Relaxed structures from a DFT study of the reaction Hf(NMe2)4 → Hf(NMe2)3* + NMe2* (dissociative adsorption) on bare Ru(0001)

They can include metastable forms and reference structures, such as a clean host or a free molecule. Learned potentials proposed many of the starting structures, and made any amorphous part.

A slab (C8H24HfN4Ru64), relaxed in r2SCAN+rVV10 with the first 32 atoms held:
101
Lattice="10.788 0 0 -5.394 9.3427 0 0 0 25" pbc="T T F"
Ru 0 1.557 6
Ru 2.697 1.557 6
Ru 5.394 1.557 6
Ru 8.091 1.557 6
Ru -1.348 3.893 6
Ru 1.349 3.893 6
Ru 4.046 3.893 6
Ru 6.743 3.893 6
Ru -2.697 6.229 6
Ru 0 6.229 6
Ru 2.697 6.229 6
Ru 5.394 6.229 6
Ru -4.045 8.564 6
Ru -1.348 8.564 6
Ru 1.349 8.564 6
Ru 4.046 8.564 6
Ru 1.349 0.779 8.126
Ru 4.045 0.779 8.126
Ru 6.743 0.779 8.126
Ru 9.44 0.779 8.126
Ru 0 3.114 8.126
Ru 2.697 3.114 8.126
Ru 5.394 3.114 8.126
Ru 8.091 3.114 8.126
Ru -1.348 5.45 8.126
Ru 1.349 5.45 8.126
Ru 4.046 5.45 8.126
Ru 6.743 5.45 8.126
Ru -2.697 7.786 8.126
Ru 0 7.786 8.126
Ru 2.697 7.786 8.126
Ru 5.394 7.786 8.126
Ru -0.003 1.557 10.245
Ru 5.393 1.559 10.24
Ru 4.044 3.893 10.24
Ru 6.742 3.895 10.241
Ru -4.048 8.564 10.245
Ru 4.045 8.567 10.245
Ru 2.697 1.559 10.252
Ru 8.087 1.56 10.254
Ru -1.339 3.905 10.254
Ru 1.336 3.906 10.253
Ru -2.683 6.234 10.254
Ru -0.004 6.229 10.301
Ru 2.679 6.233 10.254
Ru 5.392 6.227 10.255
Ru -1.346 8.549 10.254
Ru 1.342 8.55 10.253
Ru 1.335 0.775 12.285
Ru 4.027 0.804 12.279
Ru 6.75 0.798 12.283
Ru 9.455 0.768 12.283
Ru 0.003 3.082 12.283
Ru 2.707 3.09 12.28
Ru 5.386 3.113 12.287
Ru 8.08 3.096 12.284
Ru 4.063 5.451 12.284
Ru 6.719 5.455 12.284
Ru -2.725 7.808 12.285
Ru 2.726 7.805 12.28
Ru 5.39 7.807 12.283
Ru 1.434 5.396 12.448
Ru -0.007 7.893 12.449
Ru -1.442 5.4 12.468
H 6.567 0.777 14.538
H 7.991 3.225 14.523
H 3.954 5.303 14.536
H 6.786 5.315 14.519
N -1.881 5.145 14.646
N 1.83 5.184 14.623
N 0.008 8.34 14.623
H 4.133 0.701 14.736
H 2.671 3.234 14.735
H -1.046 3.196 14.824
Hf -0.032 6.213 14.805
H -3.15 6.842 14.835
H 3.136 6.855 14.815
H 2.108 8.634 14.812
H 0.915 3.283 14.885
H -2.095 8.499 14.885
C 3.089 5.79 15.048
C 1.163 9.126 15.048
C -1.96 3.743 15.051
C -3.134 5.775 15.052
C 1.826 3.818 15.153
C -1.177 9.02 15.154
H 8.607 3.649 16.123
H 3.254 5.641 16.124
H 7.458 5.621 16.122
H 1.118 9.341 16.125
H 1.931 3.833 16.248
H -1.111 9.104 16.248
N -0.087 6.179 16.891
H 1.745 7.24 16.856
H -1.848 5.165 17.425
C 1.027 6.82 17.564
C -0.992 5.654 17.884
H 1.581 6.113 18.205
H 0.693 7.646 18.214
H -0.497 4.915 18.536
H -1.377 6.448 18.545

A slab (C8H24HfN4Ru64), relaxed in r2SCAN+rVV10 with the first 32 atoms held:
101
Lattice="10.788 0 0 -5.394 9.3427 0 0 0 25" pbc="T T F"
Ru 0 1.557 6
Ru 2.697 1.557 6
Ru 5.394 1.557 6
Ru 8.091 1.557 6
Ru -1.348 3.893 6
Ru 1.349 3.893 6
Ru 4.046 3.893 6
Ru 6.743 3.893 6
Ru -2.697 6.229 6
Ru 0 6.229 6
Ru 2.697 6.229 6
Ru 5.394 6.229 6
Ru -4.045 8.564 6
Ru -1.348 8.564 6
Ru 1.349 8.564 6
Ru 4.046 8.564 6
Ru 1.349 0.779 8.126
Ru 4.045 0.779 8.126
Ru 6.743 0.779 8.126
Ru 9.44 0.779 8.126
Ru 0 3.114 8.126
Ru 2.697 3.114 8.126
Ru 5.394 3.114 8.126
Ru 8.091 3.114 8.126
Ru -1.348 5.45 8.126
Ru 1.349 5.45 8.126
Ru 4.046 5.45 8.126
Ru 6.743 5.45 8.126
Ru -2.697 7.786 8.126
Ru 0 7.786 8.126
Ru 2.697 7.786 8.126
Ru 5.394 7.786 8.126
Ru -0.001 1.565 10.241
Ru 2.694 1.564 10.241
Ru 5.391 1.565 10.241
Ru 8.088 1.558 10.241
Ru -1.342 3.891 10.243
Ru 6.734 3.891 10.241
Ru 0.003 6.226 10.239
Ru 5.385 6.227 10.241
Ru 1.353 8.559 10.243
Ru 4.038 8.561 10.241
Ru 1.359 3.903 10.277
Ru 4.031 3.901 10.272
Ru -2.698 6.229 10.261
Ru 2.693 6.213 10.278
Ru -4.047 8.565 10.257
Ru -1.35 8.565 10.261
Ru 1.328 0.755 12.28
Ru 4.055 0.76 12.284
Ru 6.757 0.792 12.284
Ru 9.423 0.787 12.286
Ru -0.037 3.093 12.283
Ru 5.428 3.095 12.279
Ru 8.086 3.095 12.284
Ru -1.377 5.446 12.285
Ru 6.764 5.452 12.284
Ru -2.706 7.791 12.288
Ru -0.01 7.811 12.285
Ru 2.698 7.828 12.283
Ru 5.405 7.815 12.28
Ru 2.687 3.036 12.444
Ru 4.109 5.497 12.447
Ru 1.282 5.487 12.467
H 3.866 0.791 14.531
H -1.294 5.586 14.536
H 6.639 5.612 14.549
H -0.102 7.664 14.529
N 2.702 2.569 14.629
N 4.517 5.718 14.632
H 1.446 0.857 14.737
N 0.825 5.751 14.655
H 4.802 2.277 14.807
H -0.444 4.053 14.821
H 5.829 4.052 14.808
Hf 2.665 4.688 14.834
H 1.65 7.705 14.82
H 5.364 7.665 14.752
H 0.597 2.395 14.874
H 3.607 7.624 14.877
C 3.859 1.782 15.045
C -0.427 5.116 15.058
C 5.778 5.114 15.054
C 0.74 7.154 15.054
C 1.518 1.882 15.152
C 4.512 7.086 15.16
H 3.82 1.563 16.121
H -0.616 5.25 16.132
H 5.939 5.25 16.133
H 0.525 7.252 16.128
H 1.574 1.802 16.247
H 4.601 7.073 16.256
H 4.437 3.66 16.873
N 2.604 4.719 16.917
H 0.852 5.749 17.454
C 3.714 4.066 17.585
C 1.696 5.237 17.911
H 3.377 3.229 18.217
H 4.264 4.762 18.24
H 1.293 4.436 18.551
H 2.196 5.956 18.581

A slab (C8H24HfN4Ru64), relaxed in r2SCAN+rVV10 with the first 32 atoms held:
101
Lattice="10.788 0 0 -5.394 9.3427 0 0 0 25" pbc="T T F"
Ru 0 1.557 6
Ru 2.697 1.557 6
Ru 5.394 1.557 6
Ru 8.091 1.557 6
Ru -1.348 3.893 6
Ru 1.349 3.893 6
Ru 4.046 3.893 6
Ru 6.743 3.893 6
Ru -2.697 6.229 6
Ru 0 6.229 6
Ru 2.697 6.229 6
Ru 5.394 6.229 6
Ru -4.045 8.564 6
Ru -1.348 8.564 6
Ru 1.349 8.564 6
Ru 4.046 8.564 6
Ru 1.349 0.779 8.126
Ru 4.045 0.779 8.126
Ru 6.743 0.779 8.126
Ru 9.44 0.779 8.126
Ru 0 3.114 8.126
Ru 2.697 3.114 8.126
Ru 5.394 3.114 8.126
Ru 8.091 3.114 8.126
Ru -1.348 5.45 8.126
Ru 1.349 5.45 8.126
Ru 4.046 5.45 8.126
Ru 6.743 5.45 8.126
Ru -2.697 7.786 8.126
Ru 0 7.786 8.126
Ru 2.697 7.786 8.126
Ru 5.394 7.786 8.126
Ru 2.701 1.554 10.23
Ru 1.35 3.899 10.237
Ru 4.039 3.896 10.239
Ru 2.691 6.224 10.238
Ru 5.399 6.227 10.23
Ru -4.043 8.563 10.247
Ru -0.006 1.557 10.258
Ru 5.394 1.567 10.256
Ru 8.084 1.562 10.256
Ru -1.355 3.893 10.258
Ru 6.734 3.89 10.257
Ru -2.689 6.231 10.268
Ru 0.004 6.226 10.257
Ru -1.348 8.557 10.264
Ru 1.345 8.569 10.256
Ru 4.044 8.571 10.258
Ru 1.349 0.785 12.301
Ru 4.03 0.773 12.293
Ru 6.752 0.775 12.301
Ru 9.438 0.784 12.306
Ru 0.004 3.087 12.296
Ru 2.667 3.086 12.276
Ru 8.096 3.109 12.305
Ru -1.368 5.459 12.302
Ru 4.063 5.489 12.276
Ru 6.737 5.475 12.296
Ru -2.705 7.789 12.307
Ru -0.019 7.804 12.297
Ru 2.716 7.798 12.293
Ru 5.394 7.784 12.3
Ru 5.368 3.127 12.427
Ru 1.377 5.44 12.419
N 5.372 3.102 14.576
N 1.367 5.472 14.568
H 4.521 1.165 14.743
H 7.492 3.274 14.713
H -0.754 5.301 14.689
H 2.214 7.412 14.724
H 2.374 1.181 14.843
H 6.298 1.197 14.812
H 0.144 3.755 14.789
Hf 3.37 4.292 14.81
H 6.594 4.82 14.804
H 0.435 7.377 14.788
H 4.367 7.392 14.828
C 5.378 1.741 15.108
C 6.57 3.763 15.093
C 0.166 4.812 15.076
C 1.356 6.837 15.09
C 2.09 1.534 15.838
C 4.65 7.047 15.827
H 0.998 1.416 15.92
H 5.743 7.164 15.908
N 2.48 2.914 16.036
N 4.257 5.67 16.038
H 5.333 1.752 16.208
H 6.608 3.703 16.19
H 0.118 4.874 16.173
H 1.399 6.834 16.191
H 2.553 0.868 16.584
H 4.188 7.721 16.566
C 2.035 3.363 17.346
C 4.7 5.23 17.35
H 0.962 3.165 17.481
H 4.543 4.157 17.49
H 2.191 4.437 17.478
H 5.773 5.427 17.486
H 2.565 2.843 18.159
H 4.169 5.755 18.16

A slab (C8H24HfN4Ru64), relaxed in r2SCAN+rVV10 with the first 32 atoms held:
101
Lattice="10.788 0 0 -5.394 9.3427 0 0 0 25" pbc="T T F"
Ru 0 1.557 6
Ru 2.697 1.557 6
Ru 5.394 1.557 6
Ru 8.091 1.557 6
Ru -1.348 3.893 6
Ru 1.348 3.893 6
Ru 4.045 3.893 6
Ru 6.743 3.893 6
Ru -2.697 6.228 6
Ru 0 6.228 6
Ru 2.697 6.228 6
Ru 5.394 6.228 6
Ru -4.045 8.564 6
Ru -1.348 8.564 6
Ru 1.348 8.564 6
Ru 4.045 8.564 6
Ru 1.348 0.779 8.126
Ru 4.045 0.779 8.126
Ru 6.743 0.779 8.126
Ru 9.44 0.779 8.126
Ru 0 3.114 8.126
Ru 2.697 3.114 8.126
Ru 5.394 3.114 8.126
Ru 8.091 3.114 8.126
Ru -1.348 5.45 8.126
Ru 1.348 5.45 8.126
Ru 4.045 5.45 8.126
Ru 6.743 5.45 8.126
Ru -2.697 7.786 8.126
Ru 0 7.786 8.126
Ru 2.697 7.786 8.126
Ru 5.394 7.786 8.126
Ru 4.045 3.896 10.245
Ru 6.74 3.894 10.244
Ru -0.001 6.23 10.24
Ru 5.39 6.229 10.245
Ru -1.35 8.565 10.24
Ru 1.349 8.566 10.241
Ru -0.004 1.558 10.3
Ru 2.679 1.561 10.254
Ru 5.392 1.556 10.255
Ru 8.105 1.562 10.254
Ru -1.345 3.879 10.254
Ru 1.342 3.879 10.253
Ru -2.697 6.232 10.252
Ru 2.692 6.232 10.254
Ru -4.058 8.578 10.253
Ru 4.054 8.577 10.253
Ru 4.063 0.778 12.283
Ru 6.718 0.785 12.285
Ru 2.724 3.132 12.28
Ru 5.391 3.137 12.283
Ru 8.062 3.137 12.284
Ru 4.061 5.441 12.283
Ru 6.727 5.445 12.285
Ru -1.367 5.476 12.279
Ru 1.354 5.468 12.284
Ru -2.685 7.763 12.28
Ru -0.01 7.785 12.287
Ru 2.688 7.767 12.285
Ru 5.397 7.754 12.282
Ru 1.433 0.726 12.448
Ru -0.007 3.221 12.448
Ru 9.346 0.729 12.466
H 6.781 0.644 14.507
H 1.166 5.453 14.529
H 2.598 7.89 14.498
N 1.824 0.513 14.624
N 8.902 0.471 14.642
H 3.947 0.639 14.556
N 0.007 3.67 14.623
H -1.266 5.37 14.74
H -2.722 7.909 14.747
Hf -0.037 1.542 14.802
H 3.123 2.189 14.818
H 7.635 2.169 14.834
H 2.106 3.97 14.809
H 4.345 7.867 14.83
H -2.097 3.823 14.888
H -4.478 7.951 14.881
C 7.648 1.101 15.046
C 1.16 4.46 15.043
C 3.426 8.411 15.04
C 3.077 1.125 15.058
C -1.179 4.346 15.156
C -3.572 8.491 15.157
H 7.446 0.941 16.114
H 3.23 0.985 16.137
H 1.116 4.681 16.119
H 3.183 8.312 16.108
H -1.112 4.427 16.251
H -3.477 8.509 16.252
N -0.096 1.512 16.889
H 1.725 2.591 16.867
H 8.944 0.468 17.412
C 1.003 2.168 17.57
C 9.785 0.978 17.877
H 1.557 1.471 18.221
H 0.655 2.995 18.211
H 10.287 0.254 18.54
H 9.377 1.769 18.526

A slab (C8H24HfN4Ru64), relaxed in r2SCAN+rVV10 with the first 32 atoms held:
101
Lattice="10.788 0 0 -5.394 9.3427 0 0 0 25" pbc="T T F"
Ru 0 1.557 6
Ru 2.697 1.557 6
Ru 5.394 1.557 6
Ru 8.091 1.557 6
Ru -1.348 3.893 6
Ru 1.349 3.893 6
Ru 4.046 3.893 6
Ru 6.743 3.893 6
Ru -2.697 6.229 6
Ru 0 6.229 6
Ru 2.697 6.229 6
Ru 5.394 6.229 6
Ru -4.045 8.564 6
Ru -1.348 8.564 6
Ru 1.349 8.564 6
Ru 4.046 8.564 6
Ru 1.349 0.779 8.126
Ru 4.045 0.779 8.126
Ru 6.743 0.779 8.126
Ru 9.44 0.779 8.126
Ru 0 3.114 8.126
Ru 2.697 3.114 8.126
Ru 5.394 3.114 8.126
Ru 8.091 3.114 8.126
Ru -1.348 5.45 8.126
Ru 1.349 5.45 8.126
Ru 4.046 5.45 8.126
Ru 6.743 5.45 8.126
Ru -2.697 7.786 8.126
Ru 0 7.786 8.126
Ru 2.697 7.786 8.126
Ru 5.394 7.786 8.126
Ru -0.002 1.56 10.247
Ru 8.088 1.557 10.245
Ru 6.735 3.895 10.248
Ru -2.694 6.239 10.246
Ru 0.002 6.235 10.233
Ru 2.69 6.211 10.234
Ru 5.394 6.22 10.227
Ru -1.348 8.579 10.245
Ru 1.339 8.572 10.249
Ru 4.056 8.568 10.248
Ru 2.701 1.563 10.254
Ru 5.384 1.566 10.256
Ru -1.344 3.883 10.258
Ru 1.364 3.907 10.275
Ru 4.043 3.889 10.278
Ru -4.05 8.56 10.25
Ru 1.326 0.745 12.283
Ru 4.049 0.755 12.293
Ru 6.755 0.771 12.282
Ru 9.445 0.786 12.299
Ru -0.022 3.098 12.289
Ru 8.116 3.092 12.278
Ru -1.384 5.433 12.271
Ru 4.048 5.495 12.325
Ru 6.724 5.481 12.284
Ru -2.719 7.803 12.28
Ru 0.014 7.768 12.341
Ru 2.743 7.803 12.275
Ru 5.399 7.765 12.303
Ru 2.621 3.052 12.417
Ru 5.491 3.083 12.438
Ru 1.303 5.529 12.386
N 0.555 6.717 14.096
H -1.241 5.55 14.355
H 2.374 7.772 14.489
Hf 4.054 4.236 14.609
N 2.424 2.863 14.661
N 5.848 3.089 14.652
H 7.936 3.499 14.741
H 3.247 0.911 14.76
H 0.318 3.167 14.787
H 6.896 4.939 14.787
H 1.488 0.976 14.871
H 5.181 1.101 14.94
H 6.935 1.298 14.915
C -0.581 6.261 14.898
H 1.309 4.613 15.006
C 1.489 7.373 15.011
C 6.977 3.897 15.126
C 2.419 1.493 15.167
C 5.989 1.76 15.248
C 1.261 3.546 15.228
H -1.205 7.104 15.217
H 5.03 7.233 15.358
H 1.004 8.216 15.522
H -0.244 5.716 15.793
H 1.863 6.664 15.763
H 7.016 3.889 16.225
N 4.187 5.515 16.204
H 2.473 1.482 16.267
H 6.015 1.825 16.347
H 1.209 3.394 16.317
C 4.703 6.858 16.331
H 3.941 7.553 16.721
H 5.56 6.896 17.023
H 3.369 3.952 17.361
C 3.716 4.99 17.469
H 2.872 5.572 17.875
H 4.509 4.985 18.233

A slab (C8H24HfN4Ru64), relaxed in r2SCAN+rVV10 with the first 32 atoms held:
101
Lattice="10.788 0 0 -5.394 9.3427 0 0 0 25" pbc="T T F"
Ru 0 1.557 6
Ru 2.697 1.557 6
Ru 5.394 1.557 6
Ru 8.091 1.557 6
Ru -1.348 3.893 6
Ru 1.349 3.893 6
Ru 4.046 3.893 6
Ru 6.743 3.893 6
Ru -2.697 6.229 6
Ru 0 6.229 6
Ru 2.697 6.229 6
Ru 5.394 6.229 6
Ru -4.045 8.564 6
Ru -1.348 8.564 6
Ru 1.349 8.564 6
Ru 4.046 8.564 6
Ru 1.349 0.779 8.126
Ru 4.045 0.779 8.126
Ru 6.743 0.779 8.126
Ru 9.44 0.779 8.126
Ru 0 3.114 8.126
Ru 2.697 3.114 8.126
Ru 5.394 3.114 8.126
Ru 8.091 3.114 8.126
Ru -1.348 5.45 8.126
Ru 1.349 5.45 8.126
Ru 4.046 5.45 8.126
Ru 6.743 5.45 8.126
Ru -2.697 7.786 8.126
Ru 0 7.786 8.126
Ru 2.697 7.786 8.126
Ru 5.394 7.786 8.126
Ru -0.006 1.554 10.244
Ru 2.681 1.567 10.247
Ru 5.402 1.564 10.238
Ru 8.088 1.575 10.242
Ru 4.038 3.894 10.249
Ru 6.745 3.889 10.245
Ru -2.703 6.231 10.244
Ru 2.693 6.231 10.217
Ru 5.392 6.23 10.249
Ru -1.344 8.548 10.249
Ru 1.338 8.565 10.242
Ru -1.345 3.899 10.275
Ru 1.338 3.894 10.252
Ru -0.018 6.232 10.274
Ru -4.041 8.564 10.262
Ru 4.046 8.572 10.251
Ru 1.335 0.74 12.282
Ru 4.007 0.801 12.262
Ru 6.72 0.759 12.343
Ru 9.433 0.761 12.278
Ru 2.722 3.147 12.294
Ru 5.389 3.137 12.286
Ru 8.055 3.096 12.288
Ru 4.031 5.434 12.299
Ru 1.367 5.451 12.317
Ru 6.689 5.458 12.286
Ru -2.729 7.795 12.294
Ru 2.722 7.752 12.281
Ru 5.398 7.785 12.296
Ru 0.021 3.032 12.422
Ru -1.439 5.475 12.406
Ru 0.043 7.859 12.393
N 0.686 9.115 14.1
H 4.178 0.743 14.372
H 2.52 8.075 14.476
N 0.223 2.749 14.645
Hf 0.319 4.875 14.628
H 7.797 3.86 14.732
N -1.7 5.54 14.657
H 1.621 1.145 14.757
H 2.351 2.767 14.759
H -2.475 7.524 14.782
C 5.119 0.516 14.915
H 8.959 2.312 14.925
H 6.987 5.42 14.877
H 10.027 0.908 14.955
H -0.732 7.377 15.019
C 1.735 8.643 15.003
C 1.491 2.183 15.119
H 5.54 1.474 15.246
C 7.897 4.86 15.157
C -1.687 6.888 15.23
C -0.852 1.965 15.255
H 3.399 5.491 15.35
H 7.619 0.146 15.504
H 1.321 7.967 15.765
H -0.577 9.284 15.803
H 1.518 2.172 16.219
N 1.497 5.391 16.22
H 7.919 4.786 16.256
C 2.921 5.609 16.327
H -1.856 6.855 16.316
H -0.796 2.012 16.354
H 3.152 6.623 16.692
H 3.385 4.898 17.028
H -0.253 5.342 17.396
C 0.821 5.559 17.489
H 0.911 6.586 17.879
H 1.22 4.881 18.259

A slab (C8H24HfN4Ru64), relaxed in r2SCAN+rVV10 with the first 32 atoms held:
101
Lattice="10.788 0 0 -5.394 9.3427 0 0 0 25" pbc="T T F"
Ru 0 1.557 6
Ru 2.697 1.557 6
Ru 5.394 1.557 6
Ru 8.091 1.557 6
Ru -1.348 3.893 6
Ru 1.349 3.893 6
Ru 4.046 3.893 6
Ru 6.743 3.893 6
Ru -2.697 6.229 6
Ru 0 6.229 6
Ru 2.697 6.229 6
Ru 5.394 6.229 6
Ru -4.045 8.564 6
Ru -1.348 8.564 6
Ru 1.349 8.564 6
Ru 4.046 8.564 6
Ru 1.349 0.779 8.126
Ru 4.045 0.779 8.126
Ru 6.743 0.779 8.126
Ru 9.44 0.779 8.126
Ru 0 3.114 8.126
Ru 2.697 3.114 8.126
Ru 5.394 3.114 8.126
Ru 8.091 3.114 8.126
Ru -1.348 5.45 8.126
Ru 1.349 5.45 8.126
Ru 4.046 5.45 8.126
Ru 6.743 5.45 8.126
Ru -2.697 7.786 8.126
Ru 0 7.786 8.126
Ru 2.697 7.786 8.126
Ru 5.394 7.786 8.126
Ru -0.003 1.563 10.247
Ru 5.394 1.567 10.242
Ru 1.351 3.903 10.249
Ru 4.036 3.894 10.246
Ru -2.701 6.224 10.215
Ru 2.682 6.227 10.247
Ru -4.047 8.576 10.246
Ru 1.342 8.565 10.235
Ru 4.047 8.567 10.247
Ru 2.694 1.554 10.279
Ru 8.087 1.558 10.263
Ru -1.345 3.891 10.25
Ru 6.738 3.896 10.253
Ru 0.007 6.231 10.255
Ru 5.398 6.233 10.258
Ru -1.346 8.579 10.258
Ru 6.766 0.789 12.286
Ru 9.402 0.79 12.286
Ru -0.03 3.125 12.284
Ru 2.701 3.133 12.289
Ru 8.085 3.124 12.3
Ru 5.414 3.15 12.292
Ru -1.384 5.464 12.288
Ru 4.063 5.455 12.288
Ru 6.741 5.463 12.305
Ru -2.703 7.756 12.311
Ru -0.006 7.783 12.288
Ru 2.705 7.811 12.273
Ru 5.385 7.755 12.295
Ru 1.265 0.797 12.419
Ru 4.121 0.82 12.413
Ru 1.343 5.447 12.44
N 1.348 5.534 14.414
N 0.952 0.769 14.648
Hf -2.687 8.904 14.621
N 4.408 0.842 14.656
H -0.721 5.205 14.671
H 3.441 5.68 14.65
H 9.645 0.381 14.768
H 6.522 0.578 14.765
H 5.273 8.275 14.8
H 0.19 8.419 14.796
H -0.128 2.563 14.901
H 5.356 2.713 14.942
H 1.626 2.765 14.882
H 3.594 2.78 14.901
C 5.588 0.118 15.141
C 5.211 9.318 15.139
C 0.826 2.108 15.22
C 4.438 2.182 15.244
C 2.515 5.779 15.231
C 0.171 5.469 15.252
H 7.357 5.791 15.322
H 2.501 6.795 15.66
H -0.031 6.43 15.752
H 0.299 4.715 16.045
H 2.556 5.068 16.074
H 5.628 0.128 16.241
N -2.77 7.583 16.176
H 5.186 9.325 16.239
H 0.824 2.067 16.321
H 4.425 2.13 16.344
C -3.18 6.203 16.303
H -2.38 5.581 16.736
H 6.727 6.102 16.956
H -2.092 9.213 17.332
C -2.373 8.155 17.447
H -1.503 7.638 17.882
H -3.185 8.119 18.189

A slab (C8H24HfN4Ru64), relaxed in r2SCAN+rVV10 with the first 32 atoms held:
101
Lattice="10.788 0 0 -5.394 9.3427 0 0 0 25" pbc="T T F"
Ru 0 1.557 6
Ru 2.697 1.557 6
Ru 5.394 1.557 6
Ru 8.091 1.557 6
Ru -1.348 3.893 6
Ru 1.348 3.893 6
Ru 4.045 3.893 6
Ru 6.743 3.893 6
Ru -2.697 6.228 6
Ru 0 6.228 6
Ru 2.697 6.228 6
Ru 5.394 6.228 6
Ru -4.045 8.564 6
Ru -1.348 8.564 6
Ru 1.348 8.564 6
Ru 4.045 8.564 6
Ru 1.348 0.779 8.126
Ru 4.045 0.779 8.126
Ru 6.743 0.779 8.126
Ru 9.44 0.779 8.126
Ru 0 3.114 8.126
Ru 2.697 3.114 8.126
Ru 5.394 3.114 8.126
Ru 8.091 3.114 8.126
Ru -1.348 5.45 8.126
Ru 1.348 5.45 8.126
Ru 4.045 5.45 8.126
Ru 6.743 5.45 8.126
Ru -2.697 7.786 8.126
Ru 0 7.786 8.126
Ru 2.697 7.786 8.126
Ru 5.394 7.786 8.126
Ru 2.691 1.547 10.247
Ru -0.012 1.562 10.228
Ru 5.391 1.559 10.244
Ru 8.091 1.561 10.248
Ru 1.335 3.907 10.233
Ru 4.053 3.898 10.248
Ru 2.699 6.223 10.233
Ru 5.403 6.218 10.244
Ru -1.347 8.564 10.247
Ru 4.049 8.558 10.246
Ru -1.355 3.896 10.277
Ru 6.752 3.898 10.256
Ru -2.697 6.222 10.254
Ru -0.001 6.21 10.276
Ru -4.052 8.57 10.25
Ru 1.332 8.565 10.258
Ru 1.323 0.785 12.302
Ru 4.043 0.77 12.299
Ru 6.703 0.769 12.28
Ru 9.469 0.778 12.285
Ru 0.03 3.093 12.324
Ru 2.682 3.065 12.275
Ru 5.374 3.106 12.282
Ru 4.016 5.448 12.342
Ru 6.714 5.46 12.293
Ru -2.721 7.822 12.282
Ru -0.009 7.812 12.29
Ru 2.695 7.825 12.272
Ru 5.414 7.796 12.279
Ru 8.008 3.046 12.439
Ru 1.432 5.449 12.384
Ru -1.372 5.547 12.418
N 2.836 5.505 14.096
H 2.719 7.644 14.353
H 2.838 3.403 14.491
Hf -1.06 3.717 14.613
H 7.153 0.719 14.743
N 7.84 2.733 14.653
N -1.438 5.812 14.662
H 8.92 0.903 14.785
H 7.248 6.075 14.761
H -0.117 7.481 14.775
H 5.746 2.684 14.922
H 6.45 4.303 14.944
C 3.007 6.718 14.897
H -2.604 7.566 14.873
C 2.939 4.369 15.012
H 0.636 5.9 15.008
C 7.978 1.352 15.127
C -2.621 6.501 15.168
C -0.263 6.479 15.225
H 4.049 6.839 15.217
C 6.619 3.274 15.252
H 1.001 1.352 15.355
H 3.912 4.367 15.522
H 2.139 4.401 15.766
H 2.366 6.7 15.791
H 7.955 1.321 16.226
N -0.021 2.967 16.212
C 0.87 1.836 16.328
H -2.658 6.46 16.268
H -0.37 6.61 16.312
H 6.666 3.22 16.351
H 1.868 2.137 16.688
H 0.482 1.088 17.037
H -0.919 4.475 17.381
C -0.202 3.647 17.477
H 0.739 4.077 17.859
H -0.591 2.973 18.255
